Relaxed structures: amorphous SiO2/HfO2 with an oxide layer of 75% Tb and 25% Te

Each slab has the added oxide between SiO2 below and HfO2 above. Learned potentials melted, quenched and relaxed it. DFT then relaxed only its middle, for up to 12 steps.

A slab (Hf24O109Si24Tb6Te2), relaxed in r2SCAN:
165
Lattice="10.5 0 0 0 10.5 0 0 0 29" pbc="T T F"
O 4.412 6.795 5.17
O 7.144 5.593 5.271
O 6.762 8.245 5.309
O 9.366 8.758 5.318
O 7.743 0.365 5.504
O 1.712 7.989 5.5
O 1.966 5.513 5.706
Si 6.051 6.814 5.685
O 9.973 4.476 5.753
Si 2.872 6.86 5.891
Si 7.913 9.271 5.899
O 7.751 3.126 6.049
Si 8.308 4.665 6.075
Si 0.274 8.526 6.138
O 5.55 1.588 6.18
Si 7.18 1.645 6.379
Si 0.908 4.649 6.612
O 0.64 10.018 6.629
O 3.124 0.401 6.73
O 1.903 3.441 7.135
Si 4.538 0.977 7.298
O 5.881 6.712 7.297
O 10.245 7.582 7.338
O 8.402 5.485 7.472
O 3.268 7.054 7.468
O 7.734 9.245 7.547
Si 1.796 0.036 7.6
O 4.245 4.676 7.673
O 7.498 1.3 7.957
O 0.429 5.288 8.044
Si 3.195 3.532 8.147
Si 4.544 6.226 8.055
Si 9.655 6.299 8.123
O 5.365 10.351 8.148
O 4.045 2.17 8.255
O 1.057 1.199 8.495
Si 6.973 10.341 8.506
O 2.264 9.379 8.646
O 4.663 6.384 9.63
O 9.306 6.793 9.612
O 2.872 3.881 9.693
O 7.314 10.237 10.05
Si 0.661 1.229 10.078
Si 2.026 9.034 10.22
O 9.572 1.127 10.432
O 7.061 2.333 10.478
O 1.056 7.795 10.46
O 6.75 5.082 10.643
Si 7.989 1.031 10.817
O 1.29 10.405 10.822
O 3.478 8.83 10.889
O 1.229 2.461 10.975
Si 5.45 5.98 10.971
Si 10.031 7.402 10.986
Si 2.734 3.209 11.164
Si 7.423 3.743 11.284
O 8.976 3.754 11.419
O 9.304 8.755 11.527
O 5.774 7.486 11.598
O 3.84 2.206 11.711
O 4.554 5.211 12.048
O 10.024 6.302 12.121
Si 4.379 8.316 12.126
O 2.327 4.399 12.232
O 7.68 0.641 12.348
O 6.64 3.43 12.704
Tb 0.065 4.288 12.74
Tb 7.505 8.865 12.803
O 5.119 9.589 12.816
Tb 5.495 1.392 12.874
Tb 0.031 0.105 13.011
O 3.611 7.24 13.042
Si 3.223 5.59 13.191
O 1.601 9.114 13.396
O 0.092 2.207 13.848
O 1.759 5.881 14.013
O 8.918 9.655 14.182
Te 5.971 4.495 14.362
O 4.073 4.891 14.474
O 5.482 2.655 14.705
O 6.598 7.985 14.772
O 9.733 4.595 14.866
Si 1.351 8.892 14.955
O 6.199 0.231 15.067
O 0.728 10.421 15.293
O 0.064 7.917 15.409
Te 5.247 9.095 15.406
Hf 0.565 5.875 15.567
Hf 10.41 2.735 15.785
O 1.446 4.079 16.006
O 2.465 8.37 16.018
O 8.742 1.354 16.084
O 6.887 3.986 16.098
Hf 9.404 9.919 16.069
Hf 6.65 1.883 16.373
O 5.672 8.909 17.246
O 5.085 1.479 17.448
O 1.157 1.835 17.372
O 9.561 3.56 17.564
O 8.726 6.319 17.644
O 8.197 9.503 17.63
O 0.995 6.246 17.656
O 0.216 9.482 17.724
O 6.122 6.16 17.792
Hf 7.509 4.653 17.994
Hf 1.836 8.185 17.975
Tb 1.979 3.956 18.078
Hf 7.34 7.797 18.172
O 7.145 2.683 18.283
O 2.675 10.11 18.353
O 3.96 4.52 18.529
Si 1.919 1.031 18.567
O 3.507 7.592 18.881
O 3.055 2.081 19.09
Hf 5.104 2.627 19.196
Tb 4.722 9.743 19.157
Hf 4.798 6.125 19.331
Hf 10.035 6.177 19.312
Hf 9.394 2.744 19.441
Hf 9.63 9.713 19.398
O 8.707 0.924 19.55
O 0.782 0.879 19.747
O 8.631 4.63 19.712
O 8.716 7.879 19.65
O 0.693 4.417 19.786
O 6.077 4.45 19.808
O 0.778 7.899 19.771
O 6.041 7.918 19.759
O 5.835 0.938 19.922
O 10.089 2.687 21.444
O 10.088 6.186 21.444
O 10.087 9.686 21.444
O 4.835 2.688 21.468
O 4.834 6.188 21.467
O 4.834 9.687 21.468
O 2.117 2.68 21.654
O 7.362 2.689 21.652
O 2.116 6.182 21.651
O 7.361 6.187 21.652
O 2.117 9.683 21.654
O 7.359 9.688 21.654
Hf 1.002 0.932 21.932
Hf 6.247 0.938 21.949
Hf 1.002 4.431 21.929
Hf 1.002 7.933 21.93
Hf 6.247 7.936 21.95
Hf 6.247 4.437 21.95
Hf 8.839 2.686 23.032
Hf 3.581 6.181 23.049
Hf 8.839 6.185 23.032
Hf 8.838 9.686 23.032
Hf 3.582 2.681 23.051
Hf 3.582 9.681 23.051
O 4.877 0.935 23.424
O 10.13 0.936 23.4
O 4.878 4.435 23.425
O 10.133 4.433 23.4
O 4.878 7.933 23.424
O 10.131 7.937 23.399
O 2.434 0.931 23.472
O 7.691 0.939 23.467
O 2.434 4.432 23.467
O 7.693 4.438 23.468
O 2.434 7.931 23.468
O 7.692 7.936 23.466

A slab (Hf24O109Si24Tb6Te2), relaxed in r2SCAN:
165
Lattice="10.5 0 0 0 10.5 0 0 0 29" pbc="T T F"
O 4.008 6.889 5.151
O 0.987 2.714 5.289
O 1.86 5.415 5.278
O 1.375 8.033 5.335
O 0.278 0.039 5.482
O 5.607 4.732 5.522
O 6.736 7.254 5.536
Si 2.464 6.873 5.748
O 9.162 8.438 5.689
Si 5.41 6.345 5.846
O 5.872 1.86 5.872
Si 0.933 4.253 5.911
O 9.908 4.815 6.016
Si 0.179 8.973 5.988
Si 1.073 1.298 6.141
O 6.916 9.828 6.135
Si 6.163 3.413 6.339
Si 7.649 8.38 6.327
O 2.594 0.757 6.362
O 7.766 3.491 6.357
Si 6.219 0.589 6.869
Si 8.824 4.387 7.157
O 1.383 4.031 7.44
O 5.21 6.527 7.444
O 2.664 7.051 7.368
O 4.829 0.07 7.565
O 0.377 8.959 7.587
O 0.527 1.597 7.671
Si 3.307 0.58 7.817
O 5.564 3.476 7.84
O 8.032 5.595 7.837
O 7.77 8.082 7.937
O 7.292 1.156 7.981
Si 3.836 6.4 8.295
O 3.392 2.081 8.44
Si 0.557 3.048 8.419
O 9.531 3.603 8.397
O 3.46 4.846 8.418
Si 4.21 3.451 8.703
Si 1.434 8.812 8.768
O 2.446 10.055 8.779
Si 7.953 6.8 8.946
O 4.122 7.567 9.385
Si 7.313 0.401 9.498
O 6.102 9.767 9.657
O 1.282 7.674 9.774
O 1.181 2.911 9.865
O 8.679 10.109 9.889
O 6.6 7.178 9.965
O 9.011 6.419 10.061
Si 5.4 8.337 10.097
O 4.593 3.619 10.27
O 7.202 1.653 10.519
O 9.464 3.055 11.129
O 6.986 4.143 11.213
O 0.474 10.039 11.165
Si 9.361 9.719 11.338
Si 7.917 2.816 11.413
Si 0.583 3.178 11.373
O 4.788 8.603 11.549
Si 5.326 4.009 11.682
Tb 0.536 6.762 11.687
O 1.015 4.63 11.824
O 9.15 8.229 11.832
Tb 7.544 6.405 11.974
O 1.094 1.889 12.262
O 5.235 5.496 12.33
O 2.845 10.356 12.299
Si 1.242 0.281 12.419
O 8.92 0.32 12.432
O 2.373 7.694 12.523
Si 3.522 8.788 12.618
O 5.006 2.872 12.739
O 7.77 2.509 12.999
O 9.396 5.83 13.213
O 6.433 0.202 13.283
Si 7.833 0.949 13.448
Tb 4.31 1.089 13.775
O 6.853 7.256 13.82
O 0.738 10.145 13.827
O 4.287 9.092 13.993
O 7.27 4.785 14.629
Tb 5.308 5.876 14.61
O 2.735 2.256 14.76
O 8.775 8.95 14.818
Tb 6.446 9.126 14.901
O 8.267 1.056 15.006
Te 8.804 5.868 14.991
Te 10.188 9.915 15.488
O 9.645 4.278 15.688
O 5.256 0.607 15.766
Tb 7.71 2.967 15.953
O 4.625 4.198 16.048
O 0.601 8.315 16.087
Hf 2.739 3.41 16.23
O 5.497 7.508 16.158
O 1.771 5.163 17.27
O 1.308 2.557 17.438
O 7.019 4.949 17.442
O 9.037 2.621 17.645
Hf 4.944 0.635 17.661
O 3.783 2.421 17.732
O 9.135 9.188 17.669
O 3.719 9.416 17.699
O 9.502 5.895 17.832
O 6.393 2.179 17.905
Hf -0.001 4.046 17.906
Hf 10.375 7.655 17.859
Hf 5.085 7.835 18.044
Hf 5.272 4.091 18.134
O 4.303 5.919 18.085
O 6.295 9.726 18.18
O 1.494 7.65 18.984
O 6.746 7.41 19.102
Hf 2.612 5.742 19.194
Hf 7.858 5.714 19.186
Hf 7.953 9.245 19.247
O 1.367 0.503 19.294
Hf 2.344 2.255 19.291
Hf 7.904 2.461 19.286
Hf 2.556 9.447 19.356
O 1.302 4.093 19.538
O 3.931 0.646 19.703
O 8.624 0.612 19.73
O 3.843 4.048 19.72
O 6.6 4.115 19.723
O 9.194 4.076 19.699
O 9.21 7.614 19.736
O 3.871 7.703 19.788
O 2.7 2.346 21.402
O 7.95 2.349 21.391
O 2.7 5.845 21.402
O 7.954 5.851 21.388
O 2.696 9.353 21.403
O 7.95 9.36 21.388
O 5.228 2.347 21.596
O 10.482 2.35 21.594
O 10.482 5.847 21.59
O 5.228 5.85 21.588
O 5.226 9.35 21.59
O 10.479 9.352 21.595
Hf 4.111 0.599 21.886
Hf 9.365 0.602 21.876
Hf 4.114 4.098 21.883
Hf 9.367 4.098 21.873
Hf 4.113 7.599 21.883
Hf 9.369 7.599 21.871
Hf 1.451 2.347 22.988
Hf 6.705 2.348 22.979
Hf 1.45 5.845 22.986
Hf 6.704 5.85 22.973
Hf 1.449 9.349 22.989
Hf 6.703 9.35 22.974
O 7.998 4.101 23.344
O 8.001 7.602 23.341
O 0.304 0.6 23.409
O 2.747 0.598 23.364
O 5.557 0.597 23.407
O 7.999 0.602 23.351
O 0.303 4.099 23.41
O 2.748 4.095 23.358
O 5.559 4.103 23.404
O 0.306 7.596 23.404
O 2.748 7.597 23.359
O 5.559 7.601 23.402

A slab (Hf24O109Si24Tb6Te2), relaxed in r2SCAN:
165
Lattice="10.5 0 0 0 10.5 0 0 0 29" pbc="T T F"
O 7.545 0.778 5.033
O 10.329 0.141 5.149
O 1.851 8.677 5.261
O 4.796 1.503 5.377
O 2.276 0.732 5.527
O 6.737 3.185 5.545
O 2.401 5.958 5.479
Si 8.825 0.057 5.761
Si 6.364 1.635 5.79
O 4.416 7.71 5.762
O 8.548 8.969 5.756
Si 2.773 7.508 5.914
Si 1.202 10.078 5.854
O 2.776 3.269 6.037
O 6.147 5.694 5.957
Si 3.366 1.736 6.144
Si 2.027 4.667 6.447
O 0.393 4.509 6.493
Si 6.69 4.343 6.657
O 9.346 6.672 6.697
Si 5.548 6.995 6.718
Si 8.456 7.984 7.022
O 8.212 4.478 7.2
O 6.854 7.806 7.23
O 8.913 0.657 7.293
Si 9.656 5.201 7.308
O 6.475 1.238 7.372
O 0.888 9.844 7.445
O 2.497 7.604 7.514
O 3.584 1.217 7.659
O 5.593 3.934 7.799
O 2.55 5.073 7.935
O 4.798 6.534 8.078
O 9.142 8.653 8.326
Si 7.773 1.135 8.355
Si 3.217 6.475 8.424
Si 0.05 9.358 8.747
O 10.115 5.268 8.856
O 7.679 2.586 9.067
Si 3.871 1.242 9.245
Si 6.181 3.284 9.208
O 7.303 0.007 9.43
O 4.617 10.314 9.453
O 10.006 0.056 9.727
O 5.006 2.343 9.696
O 1.041 8.599 9.823
O 3.027 6.575 10.027
O 2.606 1.556 10.16
Si 5.973 9.977 10.248
O 6.499 4.352 10.397
Si 10.096 4.838 10.377
O 9.956 3.236 10.514
O 6.045 8.431 10.612
O 0.981 5.2 11.105
O 8.788 5.583 11.091
Si 1.607 8.947 11.343
Si 9.57 10.197 11.268
Si 2.232 6.182 11.363
Si 7.522 4.662 11.62
O 8.824 8.86 11.635
O 6.007 0.325 11.656
O 2.955 9.688 11.65
O 8.898 1.051 11.796
Si 9.515 2.523 11.911
O 1.513 7.475 12.091
O 0.537 10.018 12.068
Tb 2.379 1.214 12.245
Tb 7.141 7.736 12.231
O 8.237 3.429 12.371
O 3.132 5.592 12.559
O 4.433 2.333 12.659
O 6.614 5.505 12.656
O 0.339 2.444 12.847
Si 5.464 1.07 12.954
Tb 4.758 4.395 13.491
O 6.745 1.665 13.745
O 4.645 0.046 13.9
O 6.783 8.269 14.302
Tb 1.749 6.064 14.492
O 2.368 8.532 14.666
O 2.365 1.335 14.756
O 2.905 4.301 14.848
O 10.421 4.863 15.009
Tb 0.369 2.567 15.085
O 7.908 3.588 15.114
Si 6.778 2.432 15.165
O 5.322 3.157 15.325
Hf 3.54 9.997 15.434
O 9.879 0.601 15.453
Tb 0.443 9.172 15.451
O 5.396 6.031 15.878
Hf 3.33 2.692 16.056
Hf 6.431 7.733 16.062
O 7.038 1.297 16.311
Hf 8.901 4.798 16.366
O 0.955 7.099 16.411
O 8.194 6.704 16.542
O 4.893 9.048 16.676
O 4.245 1.019 16.81
O 1.903 10.033 16.827
O 1.585 2.779 17.044
O 9.488 2.868 17.054
Hf 8.938 0.917 17.201
O 7.392 9.249 17.472
O 9.967 9.24 17.519
O 3.971 3.855 17.636
O 7.207 4.254 17.696
Hf 5.45 5.178 17.7
Hf 5.801 0.258 17.925
O 0.137 5.036 17.895
Te 1.055 6.66 18.232
O 2.93 6.552 18.274
O 5.595 6.94 18.565
Te 8.627 8.297 18.599
Hf 1.307 10.421 18.635
O 7.609 1.129 18.715
O 10.282 1.197 18.716
Hf 0.431 3.128 18.899
O 5.356 1.763 19.154
O 2.312 1.45 19.289
Hf 7.238 2.98 19.346
Hf 3.709 2.868 19.388
Hf 4.1 8.01 19.361
O 5.312 9.536 19.532
O 2.291 9.038 19.644
O 9.107 3.733 19.726
O 2.047 4.107 19.751
O 5.535 4.205 19.752
O 9.082 9.579 19.809
O 0.363 2.839 21.42
O 3.864 2.839 21.417
O 7.367 2.841 21.415
O 0.356 8.09 21.412
O 3.865 8.089 21.412
O 7.376 8.091 21.412
O 0.364 0.117 21.607
O 3.865 0.114 21.608
O 7.367 0.117 21.604
O 0.362 5.365 21.608
O 3.863 5.364 21.609
O 7.364 5.366 21.604
Hf 2.111 4.249 21.902
Hf 9.112 4.248 21.9
Hf 5.614 4.25 21.899
Hf 2.112 9.503 21.896
Hf 5.617 9.502 21.894
Hf 9.115 9.498 21.898
Hf 0.363 1.583 23.002
Hf 3.865 1.586 22.999
Hf 7.367 1.584 22.997
Hf 0.361 6.837 22.997
Hf 3.864 6.836 22.996
Hf 7.366 6.836 22.995
O 2.114 0.437 23.423
O 5.616 0.437 23.422
O 9.114 0.433 23.425
O 2.114 2.879 23.375
O 5.616 2.878 23.37
O 9.11 2.876 23.374
O 2.112 5.69 23.424
O 5.614 5.689 23.423
O 9.111 5.685 23.424
O 2.11 8.129 23.364
O 5.617 8.129 23.364
O 9.115 8.128 23.375

A slab (Hf24O109Si24Tb6Te2), relaxed in r2SCAN:
165
Lattice="10.5 0 0 0 10.5 0 0 0 29" pbc="T T F"
O 3.939 5.173 5.133
O 6.318 6.711 5.11
O 8.316 8.392 5.289
O 9.181 1.003 5.43
O 1.421 1.264 5.364
O 1.202 4.577 5.428
O 3.978 0.631 5.565
O 8.992 4.563 5.627
O 10.44 6.802 5.636
O 5.67 9.144 5.597
O 0.269 9.429 5.565
O 6.534 1.057 5.789
Si 5.37 5.598 5.802
Si 0.126 0.5 5.947
Si 6.825 8.054 5.871
O 6.305 4.277 5.958
Si 2.709 4.539 6.021
Si 9.786 8.22 5.995
Si 10.389 5.257 6.109
Si 5.329 0.082 6.239
Si 2.78 1.459 6.233
O 3.137 3.019 6.318
Si 7.97 1.132 6.512
Si 7.769 4.099 6.616
O 8.038 2.604 7.147
O 4.993 6.322 7.202
O 2.613 5.385 7.405
O 7.034 8.044 7.5
O 0.086 0.824 7.56
O 9.595 8.329 7.61
O 8.042 10.459 7.623
O 2.591 0.856 7.734
O 10.423 5.112 7.744
O 5.168 0.045 7.862
O 7.86 4.992 7.966
Si 3.793 6.082 8.245
Si 8.206 8.943 8.189
O 3.248 7.604 8.457
Si 1.27 0.757 8.661
Si 9.235 4.966 8.836
O 1.555 9.725 9.216
Si 4.924 0.268 9.424
O 9.403 3.506 9.547
O 4.151 5.225 9.516
Si 2.772 8.69 9.541
O 0.892 1.786 9.815
O 8.13 9.072 9.8
O 4.108 1.6 9.939
O 4.109 9.502 10.011
O 6.358 0.466 10.107
O 9.329 6.004 10.13
O 8.906 1.037 10.455
Si 9.947 2.287 10.482
O 5.908 3.438 10.607
O 2.282 7.73 10.732
Si 7.768 10.417 10.716
Si 4.948 4.745 10.797
Si 4.753 2.409 11.188
O 5.738 5.972 11.368
O 3.79 3.785 11.615
Si 9.629 6.381 11.71
O 10.399 7.829 11.798
O 10.319 2.737 11.957
Si 1.469 8.216 12.028
O 1.702 9.826 12.222
O 7.473 10.057 12.248
O 5.048 1.591 12.494
O 8.214 6.655 12.574
O 10.383 5.327 12.697
Te 6.425 7.293 12.655
Tb 1.624 3.551 12.753
O 2.12 7.402 13.247
O 2.067 1.619 13.638
Si 2.014 0.036 13.688
Tb 5.734 10.429 13.654
O 5.893 6.142 13.991
O 6.874 8.604 14.43
O 3.384 9.828 14.352
Te 6.263 3.232 14.572
O 0.851 9.815 14.647
O 1.568 4.225 14.823
O 6.434 1.422 15.025
Tb 10.118 5.134 14.995
Hf 2.04 8.091 15.083
Tb 9.142 8.639 15.219
O 0.278 7.185 15.296
O 4.683 3.588 15.454
O 9.946 2.845 15.819
O 7.549 3.921 15.821
O 3.575 7.125 15.819
Tb 5.876 7.198 15.901
O 9.278 0.211 16.032
O 8.17 6.728 16.059
Si 10.398 1.373 16.311
Tb 2.76 3.362 16.477
O 1.484 1.24 16.739
O 1.944 8.638 17.365
Hf 8.591 3.398 17.508
O 9.924 5.149 17.507
O 2.199 5.252 17.538
O 5.015 5.808 17.496
O 7.179 8.791 17.502
O 4.187 1.521 17.57
O 4.51 8.791 17.629
O 9.664 8.595 17.669
Hf 3.153 10.339 17.848
O 9.763 1.598 17.877
Hf 3.252 6.91 17.86
O 7.258 1.917 18.008
Hf 8.514 6.798 18.029
Hf 8.355 10.414 18.098
O 7.548 4.832 18.43
O 1.812 3.24 18.918
Hf 5.557 1.623 19.076
Hf 0.773 5.089 19.064
Hf 0.597 8.61 19.117
Hf 5.802 5.317 19.22
Hf 5.839 8.715 19.166
O 1.714 10.452 19.245
Hf 0.664 1.748 19.306
O 1.761 6.952 19.337
O 7.008 7.057 19.382
O 6.877 10.436 19.458
O 9.803 3.434 19.621
O 4.925 3.468 19.592
O 9.809 6.872 19.628
O 4.361 10.418 19.607
O 4.451 6.978 19.663
O 9.667 10.308 19.655
O 0.418 1.672 21.301
O 5.669 1.673 21.303
O 0.419 5.182 21.299
O 5.669 5.178 21.303
O 0.42 8.679 21.3
O 5.669 8.679 21.303
O 3.141 1.682 21.497
O 8.391 1.683 21.497
O 3.142 5.182 21.498
O 8.39 5.182 21.495
O 3.141 8.681 21.496
O 8.393 8.68 21.496
Hf 4.256 3.432 21.789
Hf 9.504 3.433 21.786
Hf 4.256 6.933 21.786
Hf 9.507 6.932 21.784
Hf 4.257 10.432 21.786
Hf 9.507 10.432 21.784
Hf 1.671 1.679 22.885
Hf 6.921 1.679 22.887
Hf 1.67 5.181 22.885
Hf 6.921 5.181 22.887
Hf 1.671 8.68 22.885
Hf 6.923 8.68 22.887
O 0.378 3.433 23.255
O 2.818 3.431 23.313
O 5.628 3.431 23.261
O 8.069 3.433 23.313
O 0.377 6.933 23.257
O 2.818 6.931 23.311
O 5.628 6.935 23.259
O 8.07 6.929 23.311
O 0.377 10.431 23.257
O 2.818 10.431 23.31
O 5.628 10.432 23.259
O 8.069 10.431 23.309

A slab (Hf24O109Si24Tb6Te2), relaxed in r2SCAN:
165
Lattice="10.5 0 0 0 10.5 0 0 0 30" pbc="T T F"
O 1.486 5.811 5.448
O 1.448 0.438 5.742
O 2.027 2.975 5.704
O 0.643 8.482 5.804
O 9.312 0.175 6.122
O 3.98 1.221 6.119
O 10.128 4.132 6.201
Si 1.259 4.335 6.161
O 6.756 0.891 6.285
Si 2.407 1.551 6.437
Si 1.515 7.2 6.357
O 5.111 9.277 6.365
Si 0.287 9.986 6.364
O 3.102 7.544 6.571
Si 5.26 0.381 6.69
Si 8.188 0.898 7.097
Si 4.492 8.036 7.249
O 8.543 2.497 7.423
O 7.865 5.227 7.377
O 5.612 6.841 7.444
Si 9.067 4.085 7.456
O 1.867 4.511 7.664
O 0.76 6.857 7.763
O 0.387 9.993 7.987
O 2.063 1.444 8.068
Si 6.961 6.324 8.243
O 5.217 0.581 8.29
O 8.077 10.421 8.442
Si 0.943 5.465 8.584
O 10.018 4.666 8.707
O 7.754 7.709 8.676
O 4.125 8.691 8.705
Si 0.948 0.635 8.988
Si 7.741 9.176 9.402
Si 4.861 9.972 9.399
O 6.333 5.712 9.593
O 10.237 1.233 9.846
O 6.247 9.307 9.947
O 1.533 5.561 10.041
O 1.846 10.286 10.072
O 8.765 9.545 10.616
O 4.408 0.158 10.815
O 0.935 7.914 10.851
Si 9.559 0.383 11.101
Si 6.207 5.537 11.181
Si 1.056 6.385 11.332
Si 1.488 9.349 11.348
O 6.04 3.949 11.378
O 7.553 6.101 11.858
O 4.894 6.218 11.938
O 8.869 1.537 11.958
O 10.166 5.984 11.997
O 0.223 10.178 12.071
Si 4.67 0.517 12.378
O 2.228 5.992 12.361
O 2.606 9.027 12.423
O 5.645 1.783 12.631
O 0.667 2.836 12.718
Si 8.795 5.566 12.743
Si 5.537 3.385 12.809
O 3.913 3.977 12.931
O 8.786 3.977 12.921
Si 3.708 5.64 12.885
Si 9.615 2.581 13.009
O 3.29 0.985 13.072
O 5.143 9.79 13.435
O 7.838 9.796 13.577
O 6.244 4.091 14.027
Tb 2.247 2.661 14.14
O 8.762 6.338 14.165
Si 6.522 9.412 14.341
Hf 2.717 9.838 14.292
O 3.494 6.201 14.428
O 9.451 1.858 14.452
Tb 9.831 9.95 14.484
O 6.49 7.761 14.713
O 1.461 0.738 14.905
O 1.268 8.692 15.001
Te 1.567 6.198 15.105
Si 7.907 7.087 15.337
O 1.47 4.344 15.416
O 4.428 2.499 15.842
O 6.336 10.152 15.82
O 8.724 8.362 15.852
O 3.553 10.025 16.146
Tb 6 4.151 16.161
O 9.817 0.067 16.548
O 7.566 5.982 16.489
Tb 9.679 2.288 16.575
Hf 4.894 0.894 16.771
O 7.494 2.668 16.793
O 2.018 6.681 16.836
Te 4.78 7.635 16.813
O 4.708 5.821 16.952
Tb 1.452 10.237 17.216
O 1.174 1.859 17.56
Tb 7.961 9.681 17.639
O 6.306 7.915 17.921
O 6.203 0.929 18.334
O 3.614 1.039 18.445
O 8.915 4.287 18.538
O 6.375 4.371 18.542
O 3.766 7.85 18.471
O 8.893 1.165 18.566
O 8.825 7.796 18.566
O 3.675 4.236 18.655
Hf 7.675 6.086 18.689
Hf 2.532 6.044 18.77
Hf 7.439 2.612 18.878
O 1.192 4.495 18.894
Hf 2.342 2.716 18.979
O 0.554 9.779 19.263
O 1.145 6.981 19.744
Hf 4.912 0.75 20.124
Hf 10.06 0.814 20.145
Hf 10.121 4.251 20.137
Hf 5.033 4.414 20.139
O 6.205 6.292 20.111
Hf 10.061 8.04 20.103
O 6.151 9.613 20.112
Hf 5.011 8.057 20.194
O 0.808 2.432 20.277
O 6.029 2.571 20.335
O 9.006 6.072 20.492
O 3.547 2.576 20.643
O 8.781 2.688 20.606
O 3.646 6.076 20.551
O 3.667 9.627 20.657
O 8.921 9.692 20.682
O 4.778 0.878 22.267
O 10.025 0.887 22.255
O 4.782 4.38 22.264
O 10.026 4.385 22.258
O 4.782 7.873 22.27
O 10.029 7.882 22.259
O 2.251 0.873 22.451
O 7.497 0.888 22.459
O 2.251 4.372 22.453
O 7.499 4.39 22.463
O 2.255 7.872 22.458
O 7.5 7.885 22.462
Hf 3.367 2.625 22.744
Hf 8.613 2.637 22.743
Hf 3.369 6.121 22.748
Hf 8.615 6.136 22.748
Hf 3.368 9.624 22.749
Hf 8.612 9.637 22.742
Hf 0.778 0.875 23.839
Hf 0.779 4.373 23.842
Hf 0.78 7.873 23.843
Hf 6.029 0.883 23.852
Hf 6.028 4.383 23.854
Hf 6.03 7.88 23.857
O 4.735 2.632 24.221
O 9.985 2.633 24.215
O 4.732 6.125 24.23
O 9.983 6.131 24.221
O 4.731 9.63 24.228
O 9.982 9.637 24.213
O 1.927 2.622 24.265
O 7.178 2.634 24.274
O 1.924 6.12 24.266
O 7.177 6.136 24.28
O 1.923 9.623 24.266
O 7.174 9.634 24.271
